Relaxed structures from a DFT study of a vacancy of O next to a vacancy of Zn in ZnO (P63mc)

They can include metastable forms and reference structures, such as a clean host or a free molecule. Learned potentials proposed many of the starting structures, and made any amorphous part.

A periodic cell (149 O and 149 Zn atoms), relaxed in HSEsol:
298
Lattice="16.0773 0 0 -8.0386 13.9233 0 0 0 15.5023" pbc="T T T"
Zn 6.485 1.854 0
Zn 1.563 4.639 0.009
Zn 8.04 4.644 -0.001
Zn 4.845 4.702 0.002
Zn 3.21 7.44 0.001
Zn 6.432 7.425 0.003
Zn 9.644 7.423 -0.001
Zn -4.795 10.164 0
Zn 4.809 10.207 0.001
Zn 7.996 10.161 0.002
Zn -3.2 12.986 0.03
Zn 6.41 13.034 0.009
Zn 3.557 2.086 0.158
Zn -6.459 12.584 0.158
O 3.242 1.85 1.995
O 6.417 1.851 1.961
O 9.63 1.86 1.961
O 12.846 1.858 1.959
O 4.815 4.632 1.963
O 8.028 4.642 1.962
O 11.242 4.648 1.957
O -1.618 4.654 1.959
O 1.626 4.654 1.975
O -3.227 7.437 1.961
O -0.002 7.432 1.952
O 3.223 7.429 1.966
O 6.431 7.425 1.966
O 9.64 7.434 1.962
O -4.826 10.224 1.961
O -1.613 10.214 1.962
O 1.605 10.212 1.96
O 4.824 10.202 1.966
O 8.042 10.222 1.963
O -6.412 12.975 1.995
O -3.215 12.995 1.984
O -0.006 12.997 1.962
O 3.209 12.993 1.952
O 6.429 12.973 1.975
O 0.024 1.842 2.201
Zn 14.486 0.945 2.527
Zn -0.007 3.69 2.527
Zn 1.595 0.935 2.602
Zn 4.849 0.908 2.649
Zn 8.041 0.927 2.586
Zn 11.254 0.931 2.562
Zn 3.196 3.739 2.634
Zn 6.429 3.712 2.587
Zn 9.646 3.715 2.577
Zn 12.865 3.711 2.558
Zn -1.61 6.496 2.562
Zn 1.602 6.506 2.573
Zn 4.821 6.499 2.586
Zn 8.039 6.497 2.585
Zn 11.252 6.497 2.577
Zn -3.214 9.28 2.586
Zn 0 9.279 2.574
Zn 3.211 9.284 2.582
Zn 6.428 9.283 2.586
Zn 9.646 9.284 2.587
Zn -4.793 12.054 2.649
Zn -1.595 12.059 2.594
Zn 1.61 12.068 2.574
Zn 4.813 12.067 2.573
Zn 8.007 12.07 2.634
O 8.031 0.927 4.548
O 11.237 0.925 4.531
O 6.431 3.711 4.549
O 9.637 3.715 4.542
O 12.849 3.72 4.53
O -1.614 6.514 4.531
O 1.612 6.51 4.54
O 4.826 6.496 4.548
O 8.037 6.498 4.548
O 11.247 6.504 4.542
O -3.219 9.289 4.548
O -0.003 9.288 4.54
O 3.213 9.283 4.546
O 6.433 9.28 4.548
O 9.647 9.283 4.549
O 1.601 12.066 4.54
O 4.814 12.056 4.54
O 1.652 0.903 4.589
O 4.832 0.926 4.593
O 14.445 0.912 4.552
O 0.002 3.742 4.552
O 3.225 3.707 4.581
O -4.817 12.06 4.593
O -1.609 12.067 4.556
O 8.048 12.061 4.581
Zn -0.002 1.857 5.067
Zn 12.854 1.859 5.128
Zn -1.614 4.646 5.128
Zn -0.004 7.427 5.15
Zn 3.213 12.997 5.15
Zn 3.218 1.855 5.213
Zn 6.444 1.865 5.188
Zn 9.646 1.859 5.157
Zn 4.832 4.647 5.178
Zn 8.039 4.643 5.168
Zn 11.25 4.643 5.152
Zn 1.598 4.653 5.153
Zn -3.218 7.425 5.157
Zn 3.216 7.429 5.163
Zn 6.431 7.426 5.169
Zn 9.645 7.424 5.168
Zn -4.824 10.194 5.188
Zn -1.606 10.206 5.169
Zn 1.606 10.211 5.16
Zn 4.82 10.208 5.163
Zn 8.038 10.2 5.178
Zn -6.429 12.993 5.213
Zn -3.205 12.989 5.2
Zn 0.004 12.995 5.169
Zn 6.416 12.997 5.153
O 0.009 1.851 7.091
O 6.436 1.86 7.149
O 9.64 1.859 7.123
O 12.846 1.863 7.1
O 4.833 4.646 7.14
O 8.036 4.643 7.132
O 11.243 4.647 7.117
O -1.621 4.651 7.1
O 1.616 4.653 7.121
O -3.221 7.429 7.123
O -0.003 7.431 7.115
O 3.218 7.429 7.127
O 6.432 7.425 7.133
O 9.644 7.426 7.132
O -4.824 10.204 7.149
O -1.609 10.21 7.134
O 1.605 10.212 7.126
O 4.822 10.206 7.127
O 8.039 10.199 7.14
O 0 12.996 7.134
O 3.209 12.994 7.115
O 6.424 12.981 7.121
O 3.219 1.854 7.184
O -6.428 12.993 7.184
O -3.209 12.991 7.16
Zn 11.253 0.929 7.729
Zn 14.461 0.933 7.676
Zn -0.009 3.717 7.676
Zn 3.215 3.733 7.74
Zn 9.648 3.713 7.745
Zn 12.857 3.715 7.717
Zn -1.609 6.498 7.729
Zn 1.603 6.507 7.737
Zn 11.255 6.496 7.745
Zn 0.002 9.279 7.747
Zn 3.212 9.284 7.746
Zn 1.611 12.066 7.747
Zn 4.812 12.066 7.737
Zn 8.021 12.057 7.74
Zn 1.59 0.938 7.765
Zn 4.838 0.925 7.762
Zn 8.048 0.927 7.757
Zn 6.436 3.718 7.763
Zn 4.821 6.505 7.751
Zn 8.039 6.497 7.751
Zn -3.21 9.274 7.757
Zn 6.423 9.28 7.751
Zn 9.645 9.275 7.763
Zn -4.813 12.055 7.762
Zn -1.594 12.059 7.761
O 14.445 0.922 9.646
O -0.007 3.737 9.646
O 4.842 0.922 9.733
O 8.044 0.926 9.722
O 11.246 0.923 9.692
O 3.221 3.732 9.709
O 6.432 3.714 9.728
O 9.645 3.713 9.71
O 12.856 3.716 9.68
O -1.608 6.507 9.692
O 1.605 6.508 9.698
O 4.821 6.504 9.716
O 8.038 6.497 9.717
O 11.253 6.498 9.71
O -3.211 9.278 9.722
O 0.002 9.281 9.711
O 3.213 9.283 9.709
O 6.424 9.281 9.716
O 9.645 9.28 9.728
O -4.808 12.053 9.733
O -1.6 12.062 9.726
O 1.609 12.065 9.711
O 4.812 12.064 9.698
O 8.025 12.053 9.709
O 1.604 0.93 9.784
Zn -0.077 1.9 10.237
Zn 3.257 1.889 10.277
Zn 6.452 1.861 10.343
Zn 9.658 1.858 10.332
Zn 12.852 1.86 10.304
Zn -1.616 4.647 10.304
Zn 8.046 4.642 10.337
Zn 11.26 4.637 10.326
Zn 1.589 4.651 10.305
Zn 4.828 4.655 10.336
Zn -3.211 7.414 10.332
Zn -0.004 7.423 10.332
Zn 3.206 7.429 10.33
Zn 6.43 7.426 10.33
Zn 9.649 7.418 10.337
Zn -4.817 10.189 10.343
Zn -1.6 10.202 10.337
Zn 1.608 10.21 10.332
Zn 4.815 10.216 10.33
Zn 8.029 10.198 10.336
Zn -6.438 12.942 10.277
Zn -3.2 12.986 10.341
Zn 0.011 12.992 10.337
Zn 3.216 13 10.332
Zn 6.413 13.006 10.305
O -0.044 1.882 12.214
O 3.222 1.862 12.298
O 6.433 1.856 12.312
O 9.652 1.858 12.293
O 12.856 1.868 12.251
O -1.621 4.64 12.251
O 1.607 4.637 12.256
O 4.824 4.642 12.303
O 8.038 4.64 12.303
O 11.251 4.643 12.288
O -3.214 7.42 12.293
O -0.004 7.419 12.294
O 3.207 7.426 12.292
O 6.432 7.425 12.295
O 9.646 7.427 12.303
O -4.822 10.208 12.312
O -1.605 10.21 12.302
O 1.604 10.212 12.295
O 4.819 10.217 12.292
O 8.038 10.208 12.303
O -6.433 12.986 12.298
O -3.215 12.995 12.312
O 0.002 12.993 12.302
O 3.219 13.002 12.294
O 6.434 12.997 12.256
Zn 1.566 0.952 12.395
Zn 4.833 0.925 12.905
Zn 8.058 0.926 12.91
Zn 11.279 0.939 12.924
Zn 3.196 3.742 12.896
Zn 6.433 3.719 12.919
Zn 9.655 3.711 12.915
Zn 12.87 3.708 12.91
Zn -1.605 6.47 12.924
Zn 1.598 6.48 12.921
Zn 4.815 6.509 12.904
Zn 8.038 6.498 12.916
Zn 11.259 6.491 12.915
Zn -3.204 9.266 12.91
Zn 0.005 9.27 12.917
Zn 3.213 9.284 12.912
Zn 6.417 9.283 12.904
Zn 9.642 9.277 12.919
Zn -4.815 12.06 12.905
Zn -1.596 12.06 12.922
Zn 1.621 12.068 12.917
Zn 4.834 12.084 12.921
Zn 8.003 12.069 12.896
Zn 14.46 0.942 12.952
Zn -0.017 3.714 12.952
O 14.354 0.84 14.818
O 0.018 3.857 14.818
O 4.819 0.921 14.883
O 8.046 0.919 14.876
O 11.239 0.938 14.879
O 3.23 3.744 14.867
O 6.417 3.708 14.891
O 9.634 3.719 14.879
O 12.845 3.722 14.869
O -1.624 6.505 14.879
O 1.63 6.519 14.878
O 4.826 6.521 14.871
O 8.035 6.5 14.882
O 11.243 6.505 14.879
O -3.204 9.28 14.876
O 0.002 9.279 14.88
O 3.211 9.285 14.874
O 6.412 9.268 14.871
O 9.643 9.296 14.891
O 4.816 12.037 14.878
O 8.018 12.038 14.867
O -4.819 12.074 14.883
O -1.613 12.07 14.889
O 1.611 12.066 14.88
Zn 9.661 1.862 15.498
Zn 12.92 1.856 15.485
Zn -1.578 4.591 15.485
Zn 11.258 4.639 15.494
Zn -3.213 7.41 15.498
Zn -0.004 7.403 15.482
Zn -1.594 10.202 15.5
Zn 1.608 10.21 15.495
Zn 0.014 12.987 15.5
Zn 3.233 13.009 15.482
